Relaxed structures from a DFT study of an O vacancy near the interface of nitrided SiO2 on the polar faces of 4H-SiC

They can include metastable forms and reference structures, such as a clean host or a free molecule. Learned potentials proposed many of the starting structures, and made any amorphous part.

A periodic cell (C83H3N13O61Si122, charge +1, net moment 1 μB), relaxed in r2SCAN:
282
Lattice="11.0972 0 0 -0.4268 11.089 0 -0.4669 -0.38 26.8402" pbc="T T T"
C 7.984 0.696 0.549
C 2.022 2.059 0.726
C 3.282 7.29 0.727
C 0.198 7.957 0.738
C 10.125 2.932 0.812
C 6.342 6.509 0.769
N 5.004 1.374 0.928
C 1.211 5.06 0.874
N 8.376 8.784 0.899
N 5.405 9.562 0.873
N 10.541 10.968 0.91
N 7.095 3.605 0.979
N 4.193 4.283 0.98
N 9.253 5.826 1.021
N 2.448 10.247 0.952
Si 9.726 1.13 1.317
Si 5.029 7.85 1.289
Si 10.042 9.292 1.324
Si 7.103 10.004 1.259
Si 1.575 0.322 1.367
Si 6.68 1.899 1.354
Si 3.757 2.586 1.366
Si 0.76 3.331 1.433
Si 8.775 4.133 1.439
Si 5.842 4.773 1.444
Si 2.943 5.512 1.438
Si 8.049 7.076 1.414
Si 1.991 8.552 1.357
Si 4.139 10.755 1.366
Si -0.158 6.25 1.491
C 9.683 1.128 3.221
C 6.712 1.851 3.246
C 4.997 7.769 3.205
C 1.993 8.496 3.248
C 10.123 9.24 3.23
C 7.13 10.025 3.191
C 1.579 0.374 3.257
C 3.715 2.586 3.263
C 0.746 3.33 3.299
C 8.833 4.084 3.306
C 5.858 4.822 3.309
C 2.884 5.558 3.304
C -0.118 6.282 3.336
C 7.982 7.054 3.288
C 4.144 10.729 3.254
Si 6.279 0.135 3.878
Si 3.289 0.864 3.891
Si 0.301 1.6 3.886
Si 8.408 2.348 3.89
Si 5.429 3.083 3.899
Si 2.456 3.823 3.914
Si 10.549 4.554 3.928
Si 7.559 5.324 3.924
Si 4.587 6.058 3.906
Si 1.594 6.782 3.914
Si 9.691 7.535 3.913
Si 6.702 8.294 3.862
Si 3.714 9.002 3.867
Si 0.722 9.736 3.882
Si 8.836 10.484 3.854
C 6.282 0.131 5.782
C 3.295 0.865 5.787
C 0.304 1.599 5.779
C 8.417 2.344 5.785
C 5.438 3.086 5.789
C 2.453 3.826 5.798
C 10.554 4.561 5.807
C 7.564 5.318 5.805
C 4.587 6.057 5.794
C 1.594 6.784 5.803
C 9.693 7.531 5.798
C 6.701 8.277 5.772
C 3.718 8.997 5.776
C 0.731 9.73 5.779
C 8.839 10.475 5.76
Si 1.586 0.364 6.393
Si 9.695 1.103 6.391
Si 6.713 1.852 6.41
Si 3.734 2.591 6.402
Si 0.741 3.326 6.402
Si 8.839 4.076 6.401
Si 5.859 4.817 6.413
Si 2.883 5.556 6.407
Si -0.122 6.297 6.404
Si 7.984 7.044 6.413
Si 5.002 7.777 6.411
Si 2.014 8.507 6.415
Si 10.122 9.253 6.407
Si 7.134 9.992 6.403
Si 4.148 10.723 6.405
C 1.591 0.358 8.276
C 9.699 1.095 8.275
C 6.716 1.853 8.304
C 3.743 2.592 8.283
C 0.745 3.326 8.286
C 8.837 4.079 8.277
C 5.86 4.814 8.305
C 2.889 5.554 8.287
C -0.124 6.301 8.284
C 7.99 7.038 8.31
C 5.005 7.77 8.306
C 2.016 8.505 8.316
C 10.126 9.253 8.305
C 7.137 9.987 8.302
C 4.151 10.72 8.305
Si -0.107 -0.115 8.929
Si 7.997 0.621 8.928
Si 5.008 1.358 8.929
Si 2.046 2.069 8.876
Si 10.102 2.828 8.86
Si 7.141 3.583 8.925
Si 4.156 4.315 8.927
Si 1.174 5.083 8.87
Si 9.274 5.795 8.917
Si 6.284 6.539 8.934
Si 3.301 7.273 8.939
Si 0.301 8.016 8.935
Si 8.422 8.764 8.934
Si 5.431 9.488 8.937
Si 2.442 10.232 8.938
C 2.059 2.057 10.741
C 10.097 2.824 10.715
C 1.18 5.091 10.732
C -0.097 -0.11 10.846
C 8.002 0.624 10.832
C 5.007 1.358 10.829
C 7.15 3.586 10.825
C 4.162 4.313 10.833
C 9.28 5.789 10.824
C 6.292 6.536 10.838
C 3.296 7.266 10.849
C 0.293 8.01 10.85
C 8.428 8.769 10.839
C 5.429 9.477 10.843
C 2.44 10.23 10.85
Si 0.747 3.32 11.134
Si 9.721 1.132 11.434
Si 6.713 1.864 11.436
Si 3.718 2.59 11.449
Si 8.875 4.052 11.425
Si 2.867 5.527 11.446
Si -0.107 6.26 11.438
Si 8.007 7.038 11.43
Si 2.003 8.503 11.45
Si 1.605 0.387 11.492
Si 5.873 4.808 11.456
Si 5.004 7.745 11.478
Si 10.131 9.267 11.473
Si 7.132 9.993 11.45
Si 4.156 10.722 11.451
C 0.754 3.307 12.861
C 9.743 1.155 13.342
C 6.699 1.876 13.311
C 8.025 7.042 13.32
C 1.991 8.503 13.333
C 7.128 10.001 13.345
C 4.154 10.708 13.348
C 3.701 2.603 13.365
C 8.912 4.041 13.361
C 5.906 4.817 13.37
C 2.854 5.49 13.372
C -0.097 6.232 13.387
C 4.993 7.714 13.409
C 10.127 9.284 13.419
C 1.607 0.408 13.499
Si 6.27 0.154 13.946
Si 0.376 1.83 13.9
Si 8.421 2.342 13.928
Si 2.231 3.732 13.872
Si -0.356 4.359 13.865
Si 7.645 5.304 13.893
Si 1.617 6.746 13.93
Si 9.725 7.531 13.914
Si 3.711 8.98 13.907
Si 3.351 0.881 14.006
Si 5.432 3.116 13.984
Si 4.564 5.953 14.03
Si 6.718 8.26 13.967
Si 8.819 10.541 13.954
Si 0.74 9.743 14.071
C 0.756 3.314 15.186
O 7.819 5.424 15.536
H 6.774 8.248 15.453
O 3.513 8.906 15.532
O 3.656 0.958 15.632
O 8.416 2.164 15.568
O 8.575 10.694 15.603
N 6.316 0.399 15.694
N 5.384 3.102 15.749
O 4.519 5.666 15.672
N 1.615 6.805 15.698
N 9.785 7.543 15.729
N 0.774 9.433 15.848
Si 7.938 0.733 16.2
Si 5.072 1.461 16.296
H 0.744 3.304 16.275
Si 2.178 8.406 16.287
Si 8.828 6.218 16.475
Si 0.172 6.516 16.497
Si 4.977 4.489 16.721
O 10.213 5.313 16.761
Si -0.538 8.822 16.791
O 6.063 5.192 17.717
O 8.093 6.844 17.722
O 0.137 7.598 17.7
O 7.934 0.855 17.776
O 3.877 3.921 17.811
O 2.655 8.326 17.801
O 4.913 1.524 17.911
O 9.789 9.644 17.909
Si 6.758 6.387 18.546
Si 3.964 2.578 18.738
O 5.834 7.702 18.698
O 0.182 0.706 18.872
O 2.477 1.968 18.886
O 1.949 10.393 19.176
Si 7.567 0.385 19.271
Si 2.426 8.85 19.307
O 5.952 10.369 19.288
Si 9.959 10.504 19.281
Si 1.683 0.733 19.514
Si 5.457 8.884 19.752
O 8.492 10.787 19.796
O 7.348 5.856 19.939
O 1.386 7.846 20.022
O 3.869 8.864 20.023
O 7.367 1.733 20.122
O 10.027 6.269 20.095
O 4.547 2.785 20.219
O -0.406 9.846 20.597
Si 8.715 5.526 20.75
O 8.85 3.9 20.801
Si 0.211 7.042 20.841
O 1.494 0.828 21.133
O 6.191 8.498 21.127
Si 7.86 2.72 21.323
O 1.023 5.807 21.547
Si 5.075 2.618 21.74
O 6.488 3.405 21.867
Si 0.22 10.716 21.855
O 5.417 1.083 22.157
O 8.532 6.081 22.247
O 7.61 10.429 22.169
O 8.592 1.861 22.487
Si 6.6 9.222 22.501
O 10.53 0.157 22.75
O 3.948 3.127 22.761
O 1.239 9.919 22.826
Si 8.959 0.365 23.001
Si 1.259 5.8 23.138
O 5.308 9.822 23.255
O 7.325 8.153 23.42
Si 5.268 0.248 23.54
Si 7.695 6.598 23.512
O 2.354 6.92 23.521
O 1.801 4.362 23.581
O 6.353 5.708 23.673
O 3.706 0.238 23.87
O -0.118 6.148 23.874
Si 3.165 3.663 24.06
Si 2.029 10.371 24.182
O 8.625 0.025 24.565
O 6.134 0.871 24.78
O 4.169 4.692 24.797
O 8.578 6.541 24.843
O 4.596 7.333 24.772
Si 3 7.547 24.848
Si 5.278 5.86 24.859
O 2.583 9.084 24.957
O 1.487 0.139 25.138
O 2.647 2.527 25.087
O -0.06 2.179 25.217
Si 10.056 6.057 25.186
O 8.257 2.364 25.359
Si 7.595 0.861 25.518
O 9.924 4.469 25.507
Si 1.411 1.66 25.695
Si 9.717 2.905 25.84
O 6.13 5.828 26.224
O 2.498 6.722 26.155
O -0.344 7.163 26.179
H 0.785 4.691 26.624

A periodic cell (C83H3N13O61Si122, charge +1, net moment 1 μB), relaxed in r2SCAN:
282
Lattice="11.0972 0 0 -0.4268 11.089 0 -0.4669 -0.38 26.8402" pbc="T T T"
C 7.984 0.705 0.55
C 2.022 2.066 0.727
C 3.282 7.293 0.717
C 0.2 7.96 0.723
C 10.126 2.943 0.808
C 6.339 6.517 0.767
N 5.003 1.38 0.929
C 1.212 5.065 0.872
N 8.375 8.79 0.897
N 5.405 9.568 0.872
N 10.541 10.975 0.908
N 7.094 3.611 0.979
N 4.192 4.288 0.98
N 9.251 5.83 1.017
N 2.448 10.253 0.952
Si 9.727 1.138 1.314
Si 5.027 7.856 1.288
Si 1.991 8.556 1.35
Si 10.043 9.296 1.316
Si 7.103 10.01 1.258
Si 1.575 0.328 1.367
Si 6.679 1.905 1.355
Si 3.756 2.591 1.366
Si 0.76 3.338 1.433
Si 8.775 4.139 1.438
Si 5.841 4.778 1.443
Si 2.943 5.517 1.435
Si 8.049 7.081 1.411
Si 4.138 10.76 1.365
Si -0.158 6.255 1.484
C 9.684 1.134 3.219
C 6.711 1.856 3.247
C 4.996 7.773 3.205
C 1.993 8.499 3.243
C 10.124 9.243 3.225
C 7.13 10.03 3.19
C 1.579 0.379 3.256
C 3.715 2.591 3.264
C 0.746 3.335 3.299
C 8.832 4.089 3.305
C 5.857 4.827 3.309
C 2.883 5.563 3.302
C -0.118 6.287 3.331
C 7.982 7.058 3.286
C 4.144 10.733 3.254
Si 6.279 0.14 3.878
Si 3.289 0.868 3.892
Si 0.301 1.604 3.886
Si 8.409 2.353 3.89
Si 5.429 3.088 3.9
Si 2.455 3.827 3.914
Si 10.549 4.56 3.927
Si 7.559 5.329 3.923
Si 4.586 6.062 3.906
Si 1.594 6.786 3.912
Si 9.691 7.54 3.91
Si 6.702 8.299 3.861
Si 3.713 9.006 3.866
Si 0.723 9.74 3.879
Si 8.837 10.489 3.851
C 6.282 0.134 5.783
C 3.295 0.868 5.788
C 0.304 1.603 5.779
C 8.417 2.347 5.786
C 5.438 3.089 5.79
C 2.453 3.83 5.799
C 10.554 4.565 5.806
C 7.564 5.322 5.805
C 4.587 6.06 5.795
C 1.593 6.787 5.802
C 9.693 7.535 5.797
C 6.701 8.28 5.772
C 3.718 9.001 5.776
C 0.731 9.733 5.778
C 8.84 10.478 5.759
Si 1.586 0.367 6.393
Si 9.695 1.106 6.391
Si 6.713 1.855 6.411
Si 3.734 2.594 6.404
Si 0.741 3.329 6.402
Si 8.839 4.079 6.402
Si 5.859 4.82 6.414
Si 2.883 5.559 6.407
Si -0.122 6.3 6.405
Si 7.984 7.048 6.413
Si 5.002 7.781 6.412
Si 2.014 8.51 6.415
Si 10.122 9.256 6.407
Si 7.134 9.995 6.403
Si 4.148 10.726 6.406
C 1.591 0.359 8.278
C 9.699 1.097 8.277
C 6.716 1.855 8.306
C 3.743 2.594 8.285
C 0.745 3.328 8.287
C 8.837 4.081 8.278
C 5.859 4.816 8.307
C 2.889 5.557 8.289
C -0.124 6.303 8.286
C 7.99 7.041 8.311
C 5.005 7.773 8.308
C 2.016 8.508 8.318
C 10.127 9.255 8.306
C 7.137 9.989 8.304
C 4.151 10.722 8.307
Si -0.107 -0.113 8.931
Si 7.996 0.623 8.93
Si 5.008 1.36 8.931
Si 2.046 2.071 8.878
Si 10.102 2.83 8.862
Si 7.141 3.585 8.927
Si 4.156 4.317 8.929
Si 1.174 5.085 8.872
Si 9.274 5.797 8.918
Si 6.284 6.541 8.936
Si 3.3 7.275 8.941
Si 0.301 8.018 8.937
Si 8.422 8.766 8.936
Si 5.431 9.49 8.94
Si 2.442 10.234 8.94
C 2.059 2.057 10.744
C 10.097 2.825 10.717
C 1.181 5.092 10.735
C -0.096 -0.11 10.85
C 8.002 0.625 10.835
C 5.007 1.359 10.833
C 7.15 3.587 10.827
C 4.161 4.314 10.836
C 9.28 5.79 10.826
C 6.292 6.537 10.842
C 8.428 8.77 10.842
C 5.429 9.478 10.847
C 3.296 7.267 10.853
C 0.293 8.011 10.853
C 2.44 10.231 10.854
Si 0.747 3.321 11.137
Si 9.721 1.133 11.438
Si 6.713 1.864 11.44
Si 8.875 4.053 11.428
Si 2.867 5.527 11.45
Si -0.107 6.26 11.441
Si 8.008 7.039 11.433
Si 1.604 0.387 11.495
Si 3.718 2.59 11.452
Si 5.872 4.809 11.459
Si 5.004 7.746 11.483
Si 2.003 8.503 11.456
Si 10.132 9.267 11.477
Si 7.133 9.994 11.454
Si 4.156 10.722 11.456
C 0.754 3.307 12.864
C 9.743 1.155 13.346
C 6.699 1.876 13.316
C 8.026 7.042 13.324
C 1.992 8.502 13.341
C 7.129 10.001 13.348
C 3.701 2.603 13.369
C 8.912 4.041 13.365
C 5.905 4.816 13.373
C 2.854 5.49 13.377
C -0.097 6.231 13.39
C 4.993 7.714 13.417
C 10.128 9.283 13.425
C 4.154 10.706 13.355
C 1.607 0.407 13.506
Si 0.376 1.83 13.904
Si 8.421 2.34 13.933
Si 2.231 3.732 13.876
Si -0.357 4.359 13.868
Si 7.644 5.303 13.895
Si 1.615 6.744 13.937
Si 9.726 7.529 13.919
Si 3.71 8.979 13.918
Si 6.271 0.154 13.952
Si 3.352 0.881 14.011
Si 5.432 3.116 13.99
Si 4.564 5.952 14.037
Si 6.72 8.26 13.971
Si 8.82 10.541 13.958
Si 0.741 9.741 14.08
C 0.756 3.315 15.189
O 7.812 5.423 15.538
H 6.778 8.248 15.457
O 3.51 8.901 15.546
O 3.658 0.957 15.636
O 8.418 2.161 15.574
O 8.579 10.691 15.608
N 6.319 0.398 15.699
O 4.521 5.663 15.679
N 1.61 6.799 15.707
N 9.786 7.538 15.734
N 5.386 3.101 15.756
N 0.773 9.426 15.859
Si 7.941 0.729 16.208
Si 5.074 1.459 16.301
H 0.744 3.305 16.279
Si 2.176 8.397 16.299
Si 8.823 6.218 16.474
Si 0.175 6.499 16.515
Si 4.975 4.486 16.73
O 10.202 5.305 16.767
Si -0.547 8.819 16.795
O 6.056 5.191 17.735
O 8.088 6.849 17.718
O 0.123 7.591 17.714
O 7.937 0.85 17.785
O 3.869 3.911 17.813
O 2.64 8.289 17.818
O 4.912 1.52 17.916
O 9.784 9.633 17.921
Si 6.764 6.388 18.555
Si 3.956 2.567 18.74
O 5.839 7.702 18.712
O 0.173 0.679 18.905
O 2.474 1.941 18.895
O 1.934 10.363 19.176
Si 7.571 0.382 19.282
Si 2.423 8.826 19.324
O 5.944 10.375 19.299
Si 9.955 10.468 19.311
Si 1.679 0.706 19.527
Si 5.46 8.886 19.763
O 8.482 10.759 19.806
O 7.376 5.867 19.941
O 3.87 8.856 20.028
O 7.382 1.734 20.132
O 10.05 6.268 20.124
Si 0.605 6.39 20.13
O 1.385 7.847 20.099
O 4.539 2.788 20.219
O -0.419 9.808 20.627
O 8.854 3.911 20.832
Si 8.733 5.539 20.771
O 1.506 0.791 21.147
O 6.191 8.504 21.14
Si 7.856 2.727 21.336
O 1.071 5.713 21.522
Si 5.057 2.635 21.744
O 6.477 3.412 21.865
Si 0.213 10.688 21.867
O 5.396 1.103 22.171
O 7.602 10.441 22.182
O 8.531 6.117 22.251
O 8.585 1.871 22.503
Si 6.592 9.234 22.514
O 10.525 0.163 22.749
O 3.916 3.161 22.745
O 1.221 9.9 22.855
Si 8.958 0.373 23.01
Si 1.244 5.823 23.11
O 5.296 9.835 23.259
O 7.313 8.168 23.442
Si 5.256 0.26 23.55
Si 7.692 6.614 23.52
O 2.328 6.953 23.493
O 1.782 4.407 23.638
O 6.358 5.71 23.673
O -0.148 6.189 23.812
O 3.694 0.239 23.88
Si 3.149 3.681 24.065
Si 2.021 10.368 24.197
O 8.626 0.038 24.575
O 4.583 7.33 24.736
O 6.13 0.882 24.785
O 4.178 4.686 24.801
Si 2.989 7.548 24.831
Si 5.275 5.864 24.852
O 8.577 6.549 24.85
O 2.584 9.085 24.975
O 2.642 2.528 25.078
O 1.481 0.139 25.152
O -0.063 2.182 25.216
Si 10.066 6.072 25.156
O 8.255 2.381 25.36
Si 7.592 0.877 25.521
O 9.947 4.482 25.483
Si 1.408 1.665 25.696
Si 9.72 2.921 25.833
O 2.506 6.715 26.143
O 6.124 5.85 26.22
O -0.327 7.166 26.16
H 0.786 4.694 26.621

A periodic cell (C83H3N13O61Si122, charge +1, net moment 1 μB), relaxed in r2SCAN:
282
Lattice="11.0972 0 0 -0.4268 11.089 0 -0.4669 -0.38 26.8402" pbc="T T T"
C 7.983 0.7 0.548
C 2.023 2.062 0.717
C 3.284 7.292 0.711
C 0.204 7.955 0.715
C 10.125 2.939 0.804
C 6.338 6.516 0.763
N 5.003 1.378 0.924
C 1.211 5.061 0.868
N 8.374 8.787 0.892
N 5.403 9.565 0.869
N 2.447 10.25 0.945
N 10.541 10.972 0.902
N 7.093 3.609 0.974
N 4.191 4.286 0.973
N 9.251 5.828 1.009
Si 9.726 1.134 1.315
Si 5.027 7.854 1.292
Si 1.992 8.554 1.348
Si 10.042 9.293 1.312
Si 7.101 10.006 1.26
Si 1.574 0.325 1.366
Si 6.678 1.903 1.355
Si 3.757 2.59 1.366
Si 0.76 3.334 1.431
Si 8.774 4.137 1.438
Si 5.84 4.777 1.441
Si 2.942 5.515 1.433
Si 8.048 7.078 1.411
Si 4.137 10.758 1.366
Si -0.159 6.252 1.483
C 9.682 1.133 3.218
C 6.709 1.855 3.245
C 4.993 7.772 3.205
C 1.992 8.498 3.239
C 10.123 9.241 3.22
C 7.128 10.028 3.189
C 1.577 0.378 3.253
C 3.712 2.591 3.261
C 0.744 3.333 3.296
C 8.83 4.088 3.303
C 5.855 4.827 3.305
C 2.881 5.563 3.298
C -0.12 6.286 3.328
C 7.979 7.056 3.283
C 4.141 10.733 3.252
Si 6.276 0.139 3.881
Si 3.287 0.869 3.893
Si 0.299 1.604 3.888
Si 8.406 2.352 3.892
Si 5.426 3.088 3.901
Si 2.453 3.827 3.915
Si 10.546 4.559 3.928
Si 7.556 5.328 3.925
Si 4.583 6.061 3.908
Si 1.591 6.786 3.914
Si 9.689 7.538 3.912
Si 6.699 8.297 3.864
Si 3.71 9.006 3.869
Si 0.721 9.739 3.88
Si 8.835 10.487 3.852
C 6.277 0.135 5.783
C 3.291 0.87 5.788
C 0.301 1.604 5.78
C 8.413 2.348 5.786
C 5.433 3.091 5.79
C 2.448 3.831 5.799
C 10.55 4.566 5.806
C 7.559 5.322 5.805
C 4.582 6.061 5.795
C 1.589 6.788 5.802
C 9.689 7.535 5.797
C 6.697 8.281 5.773
C 3.713 9.002 5.776
C 0.727 9.734 5.777
C 8.836 10.478 5.758
Si 1.582 0.368 6.398
Si 9.691 1.107 6.394
Si 6.708 1.857 6.415
Si 3.729 2.597 6.409
Si 0.737 3.331 6.408
Si 8.834 4.081 6.407
Si 5.854 4.821 6.419
Si 2.878 5.56 6.414
Si -0.127 6.301 6.41
Si 7.98 7.048 6.418
Si 4.997 7.782 6.416
Si 2.009 8.511 6.42
Si 10.118 9.257 6.411
Si 7.13 9.996 6.406
Si 4.143 10.727 6.411
C 1.586 0.362 8.281
C 9.693 1.101 8.277
C 6.71 1.859 8.307
C 3.736 2.599 8.289
C 0.739 3.332 8.291
C 8.831 4.085 8.281
C 5.852 4.818 8.31
C 2.881 5.559 8.294
C -0.13 6.306 8.289
C 7.984 7.043 8.313
C 4.997 7.775 8.31
C 2.009 8.509 8.321
C 10.121 9.258 8.308
C 7.131 9.992 8.304
C 4.144 10.724 8.31
Si -0.114 -0.109 8.934
Si 7.99 0.626 8.934
Si 5.002 1.363 8.936
Si 2.038 2.075 8.886
Si 10.096 2.834 8.867
Si 7.135 3.589 8.933
Si 4.149 4.322 8.94
Si 1.166 5.09 8.885
Si 9.269 5.802 8.928
Si 6.276 6.544 8.941
Si 3.292 7.277 8.95
Si 0.295 8.02 8.947
Si 8.415 8.769 8.94
Si 5.425 9.493 8.944
Si 2.434 10.234 8.949
C 10.09 2.831 10.72
C 1.169 5.1 10.749
C -0.105 -0.102 10.847
C 7.993 0.63 10.836
C 4.999 1.363 10.835
C 2.049 2.063 10.751
C 7.143 3.593 10.832
C 4.153 4.321 10.85
C 9.273 5.797 10.833
C 6.281 6.541 10.841
C 8.42 8.775 10.841
C 5.42 9.482 10.849
C 3.286 7.268 10.86
C 0.285 8.015 10.861
C 2.43 10.229 10.865
Si 0.737 3.328 11.15
Si 9.714 1.139 11.441
Si 6.705 1.869 11.443
Si 8.869 4.06 11.436
Si 7.996 7.044 11.439
Si 1.594 0.39 11.502
Si 3.71 2.595 11.459
Si 5.869 4.817 11.472
Si 2.854 5.533 11.47
Si -0.119 6.271 11.472
Si 4.993 7.749 11.487
Si 1.992 8.497 11.474
Si 10.123 9.275 11.481
Si 7.126 9.997 11.459
Si 4.148 10.725 11.46
C 0.741 3.319 12.877
C 9.732 1.165 13.346
C 6.691 1.881 13.317
C 8.006 7.052 13.314
C 3.694 2.605 13.374
C 8.906 4.048 13.364
C 5.905 4.826 13.392
C 2.837 5.495 13.405
C -0.122 6.247 13.431
C 4.978 7.719 13.415
C 1.98 8.491 13.367
C 10.118 9.301 13.407
C 7.119 10.006 13.353
C 4.146 10.712 13.357
C 1.597 0.408 13.509
Si 0.365 1.833 13.905
Si 8.413 2.355 13.931
Si 2.223 3.731 13.884
Si -0.367 4.375 13.892
Si 7.657 5.322 13.92
Si 3.702 8.984 13.92
Si 6.264 0.158 13.953
Si 3.341 0.884 14.012
Si 5.426 3.123 13.989
Si 4.556 5.961 14.043
Si 1.584 6.731 14.005
Si 9.686 7.568 13.961
Si 6.706 8.261 13.976
Si 8.812 10.549 13.96
Si 0.723 9.737 14.078
C 0.75 3.307 15.197
O 7.91 5.441 15.55
H 6.721 8.249 15.46
O 3.644 0.962 15.641
O 8.398 2.19 15.575
O 3.515 8.938 15.553
O 8.568 10.728 15.604
N 6.31 0.409 15.704
O 4.53 5.681 15.691
N 9.542 7.726 15.699
N 5.374 3.104 15.757
N 1.637 6.798 15.792
N 0.754 9.396 15.848
Si 7.934 0.753 16.2
Si 5.063 1.464 16.297
H 0.738 3.275 16.288
Si 2.166 8.428 16.272
Si 8.949 6.29 16.439
Si 4.991 4.495 16.723
O 10.323 5.374 16.697
Si -0.583 8.715 16.73
Si 0.597 6.203 17.007
O 6.088 5.181 17.72
O 7.944 0.869 17.782
O 3.886 3.94 17.827
O 8.222 6.732 17.785
O 0.083 7.563 17.752
O 2.616 8.344 17.809
O 4.901 1.524 17.917
O 9.821 9.594 17.89
Si 6.836 6.356 18.523
Si 3.98 2.593 18.745
O 5.945 7.702 18.673
O 0.238 0.648 18.85
O 2.486 2.001 18.942
Si 10.004 10.443 19.247
Si 7.624 0.382 19.275
Si 2.501 8.89 19.302
O 2.049 10.428 19.271
O 6.003 10.366 19.312
Si 1.703 0.746 19.543
Si 5.541 8.86 19.735
O 8.551 10.78 19.787
O 7.356 5.833 19.961
O 3.942 8.802 19.992
O 7.433 1.731 20.139
O 10.042 6.288 20.095
O 1.433 7.873 20.06
O 4.594 2.811 20.215
Si 0.514 6.584 20.239
O -0.369 9.789 20.585
Si 8.706 5.527 20.778
O 8.901 3.916 20.854
O 6.237 8.469 21.13
O 1.451 0.838 21.152
Si 7.905 2.712 21.345
O 1.07 5.756 21.474
Si 5.109 2.626 21.735
Si 0.216 10.682 21.843
O 6.531 3.4 21.879
O 5.437 1.088 22.147
O 8.562 6.159 22.238
O 7.59 10.45 22.164
O 8.645 1.861 22.506
Si 6.599 9.227 22.499
O 3.97 3.133 22.746
O 10.523 0.083 22.754
O 1.255 9.902 22.809
Si 8.966 0.349 23.011
Si 1.264 5.809 23.096
O 5.287 9.818 23.224
O 7.327 8.183 23.448
Si 5.272 0.249 23.526
O 1.821 4.379 23.529
Si 7.706 6.63 23.518
O 2.328 6.95 23.476
O 6.38 5.716 23.663
O 3.707 0.25 23.847
O -0.132 6.146 23.793
Si 3.175 3.666 24.039
Si 2.036 10.377 24.165
O 8.626 0.016 24.572
O 4.59 7.331 24.692
O 6.139 0.86 24.768
O 4.178 4.697 24.772
Si 5.285 5.869 24.836
O 8.602 6.553 24.836
Si 3 7.553 24.816
O 2.594 9.09 24.939
O 1.493 0.145 25.117
O 2.633 2.543 25.062
O -0.063 2.173 25.206
Si 10.082 6.057 25.153
O 8.258 2.364 25.35
Si 7.595 0.86 25.521
O 9.946 4.469 25.468
Si 1.41 1.663 25.687
Si 9.719 2.907 25.831
O 2.523 6.723 26.128
O -0.309 7.153 26.146
O 6.119 5.862 26.209
H 0.785 4.688 26.618
